Relaxed crystal structures

Tb7Cu2Te2 (Imm2), relaxed in HSE06:
{"group": "Imm2", "cell": {"a": 3.987, "b": 15.661, "c": 9.704}, "sites": [["Tb", "2a", 0, 0, 0], ["Tb", "4d", 0, 0.1263, 0.4104], ["Tb", "4d", 0, 0.3138, 0.6136], ["Tb", "4d", 0, 0.3585, 0.2601], ["Cu", "4d", 0, 0.2388, 0.9188], ["Te", "2a", 0, 0, 0.6604], ["Te", "2b", 0, 0.5, 0.7577]]}

Nd2SnTe (I41/amd), relaxed in HSE06:
{"group": "I4_1/amd", "origin": 2, "cell": {"a": 6.368, "c": 12.8}, "sites": [["Nd", "8e", 0, 0.25, 0.1218], ["Sn", "4a", 0, 0.75, 0.125], ["Te", "4b", 0, 0.25, 0.375]]}

ZrAuIn (F-43m), relaxed in HSE06:
{"group": "F-43m", "cell": {"a": 6.459}, "sites": [["Zr", "4a", 0, 0, 0], ["Au", "4c", 0.25, 0.25, 0.25], ["In", "4b", 0.5, 0.5, 0.5]]}
